Relaxed structures: Al0.1875Ga0.8125N/Al0.75Ga0.25N on In0.0625Ga0.9375N(0001)

Each layer is strained to the substrate's lattice, and an alloy is one quasirandom cell.

Bulk Al0.1875Ga0.8125N, strained in its (0001) plane (Al0.1875Ga0.8125N), relaxed in r2SCAN+rVV10:
{"group": "Cm", "cell": {"a": 11.099, "b": 6.408, "c": 10.234, "beta": 90.0}, "sites": [["Al", "2a", 0.1672, 0, 0.6276], ["Al", "2a", 0.3332, 0, 0.8754], ["Al", "2a", 0.3335, 0.5, 0.8765], ["Ga", "2a", 0.1667, 0.5, 0.1253], ["Ga", "2a", 0.1669, 0, 0.1251], ["Ga", "2a", 0.1672, 0.5, 0.6272], ["Ga", "2a", 0.3329, 0, 0.3771], ["Ga", "2a", 0.3335, 0.5, 0.3761], ["Ga", "4b", 0.0835, 0.249, 0.3773], ["Ga", "4b", 0.0835, 0.2496, 0.8754], ["Ga", "4b", 0.4161, 0.2499, 0.6283], ["Ga", "4b", 0.4164, 0.2497, 0.1242], ["N", "2a", 0.1669, 0.5, 0.4364], ["N", "2a", 0.1669, 0, 0.4419], ["N", "2a", 0.1701, 0.5, 0.9341], ["N", "2a", 0.1705, 0, 0.9346], ["N", "2a", 0.3295, 0, 0.6897], ["N", "2a", 0.3333, 0.5, 0.6917], ["N", "2a", 0.3334, 0, 0.1863], ["N", "2a", 0.3336, 0.5, 0.1854], ["N", "4b", 0.0831, 0.2496, 0.1857], ["N", "4b", 0.0852, 0.2445, 0.6845], ["N", "4b", 0.4131, 0.2496, 0.932], ["N", "4b", 0.4165, 0.25, 0.4373]]}

A superlattice of the two layers (25 Al, 23 Ga and 48 N atoms), relaxed in r2SCAN:
96
Lattice="6.408 0 0 -3.204 5.5495 0 0 0 30.2209" pbc="T T T"
N 3.204 3.659 0.637
N 1.603 0.964 0.662
N 4.804 0.964 0.66
N 0 3.663 0.703
Al 0 1.84 1.248
Al 3.204 1.852 1.246
Ga -1.613 4.627 1.264
Ga 1.612 4.628 1.264
N 0 1.845 3.148
N 3.204 1.892 3.16
N -1.64 4.605 3.226
N 1.64 4.605 3.226
Ga 1.604 0.931 3.792
Ga 4.804 0.931 3.792
Ga 0 3.692 3.796
Al 3.204 3.691 3.802
N 3.204 3.694 5.71
N 1.602 0.927 5.757
N 4.805 0.927 5.757
N 0 3.696 5.763
Ga 0 1.847 6.376
Ga 3.204 1.853 6.368
Ga -1.608 4.622 6.364
Ga 1.608 4.622 6.364
N 0 1.847 8.341
N 3.204 1.849 8.332
N -1.604 4.626 8.337
N 1.604 4.626 8.337
Ga 1.604 0.927 8.96
Ga 4.804 0.927 8.96
Ga 0 3.699 8.951
Ga 3.204 3.697 8.953
N 1.604 0.964 10.939
N 4.803 0.964 10.939
N 0 3.662 10.92
N 3.204 3.658 10.914
Al 0 1.848 11.499
Al 3.204 1.851 11.509
Ga -1.605 4.623 11.515
Ga 1.604 4.623 11.515
N 0 1.85 13.399
N 3.204 1.893 13.418
N -1.638 4.604 13.48
N 1.638 4.605 13.48
Ga 1.604 0.933 14.044
Ga 4.804 0.933 14.046
Ga 0 3.693 14.06
Al 3.204 3.691 14.057
N 1.603 0.93 16.011
N 4.805 0.929 16.015
N 0 3.695 16.026
N 3.204 3.693 15.966
Al -1.61 4.625 16.544
Al 1.61 4.624 16.548
Al 0.001 1.845 16.564
Al 3.203 1.853 16.561
N -1.641 4.647 18.439
N 1.641 4.645 18.447
N 0.002 1.806 18.454
N 3.202 1.85 18.465
Al 1.603 0.922 19.032
Al 4.806 0.926 19.025
Ga -0.003 3.701 19.022
Al 3.207 3.699 19.024
N 1.603 0.921 20.943
N 4.806 0.962 20.926
N 3.241 3.682 20.919
N -0.035 3.682 20.974
Al 0.001 1.846 21.508
Al 3.204 1.853 21.497
Al -1.607 4.624 21.519
Ga 1.609 4.624 21.524
N 0.001 1.89 23.404
N 3.203 1.893 23.395
N -1.605 4.584 23.425
N 1.604 4.585 23.484
Ga 1.604 0.927 24.01
Ga 4.804 0.935 24.019
Al -0.006 3.698 24.02
Al 3.21 3.696 24.021
N -0.003 3.698 25.93
N 3.207 3.695 25.926
N 1.604 0.927 25.972
N 4.804 0.93 25.977
Al 0 1.852 26.506
Al 3.204 1.854 26.513
Al -1.604 4.622 26.498
Al 1.604 4.622 26.491
N 0.001 1.809 28.397
N 3.203 1.85 28.411
N -1.638 4.646 28.394
N 1.638 4.645 28.39
Al 1.603 0.928 28.975
Al 4.805 0.927 28.972
Ga 0 3.7 28.976
Al 3.203 3.697 28.966

A superlattice of the two layers (22 Al, 26 Ga and 48 N atoms), relaxed in r2SCAN:
96
Lattice="6.408 0 0 -3.204 5.5495 0 0 0 30.2209" pbc="T T T"
N -0.001 1.846 0.613
N 3.203 1.893 0.625
N -1.642 4.606 0.632
N 1.638 4.606 0.69
Ga 1.603 0.925 1.236
Ga 4.803 0.933 1.247
Ga -0.008 3.697 1.242
Al 3.209 3.696 1.247
N 1.603 0.925 3.196
N 4.805 0.928 3.203
N -0.003 3.699 3.203
N 3.207 3.697 3.151
Ga 0.001 1.849 3.813
Ga 3.203 1.855 3.805
Ga -1.608 4.623 3.807
Ga 1.608 4.622 3.8
N 0.001 1.848 5.773
N 3.203 1.85 5.765
N -1.604 4.627 5.773
N 1.604 4.626 5.769
Ga 1.604 0.928 6.393
Ga 4.804 0.927 6.39
Ga 0 3.699 6.382
Ga 3.203 3.698 6.384
N 0 3.662 8.346
N 3.204 3.659 8.341
N 1.604 0.965 8.367
N 4.803 0.965 8.365
Al 0 1.848 8.925
Al 3.204 1.851 8.935
Ga -1.605 4.623 8.939
Ga 1.604 4.624 8.939
N -0.001 1.85 10.822
N 3.204 1.892 10.838
N -1.637 4.604 10.9
N 1.637 4.604 10.9
Ga 1.604 0.932 11.46
Ga 4.804 0.932 11.463
Ga 0 3.694 11.476
Al 3.204 3.691 11.471
N 1.604 0.929 13.419
N 4.803 0.928 13.424
N 0 3.696 13.438
N 3.203 3.692 13.374
Ga 0.001 1.844 14.042
Ga 3.203 1.854 14.041
Ga -1.612 4.624 14.026
Ga 1.611 4.623 14.031
N 0.002 1.805 16.004
N 3.202 1.85 16.018
N -1.642 4.647 15.99
N 1.641 4.644 15.999
Al 1.603 0.922 16.571
Al 4.805 0.926 16.563
Ga -0.003 3.7 16.558
Al 3.207 3.698 16.563
N 1.603 0.921 18.477
N 4.807 0.963 18.459
N -0.035 3.682 18.506
N 3.242 3.681 18.454
Al 0.001 1.846 19.039
Al 3.205 1.852 19.029
Al -1.606 4.624 19.05
Ga 1.609 4.624 19.053
N 0.001 1.889 20.93
N 3.204 1.892 20.922
N -1.604 4.584 20.95
N 1.604 4.585 21.008
Ga 1.604 0.927 21.533
Ga 4.804 0.934 21.544
Al -0.006 3.697 21.54
Al 3.21 3.696 21.542
N -0.003 3.697 23.445
N 3.207 3.694 23.441
N 1.605 0.927 23.488
N 4.804 0.93 23.498
Al 0.002 1.852 24.022
Al 3.203 1.855 24.029
Al -1.604 4.622 24.008
Al 1.605 4.62 24.006
N 0.003 1.81 25.908
N 3.201 1.851 25.922
N -1.638 4.646 25.896
N 1.638 4.642 25.9
Al 1.604 0.923 26.482
Al 4.805 0.926 26.472
Ga -0.002 3.701 26.48
Al 3.207 3.699 26.473
N 1.604 0.923 28.385
N 4.804 0.965 28.366
N -0.035 3.683 28.426
N 3.241 3.68 28.362
Al 0 1.843 28.945
Al 3.204 1.853 28.944
Al -1.611 4.627 28.956
Ga 1.612 4.627 28.962
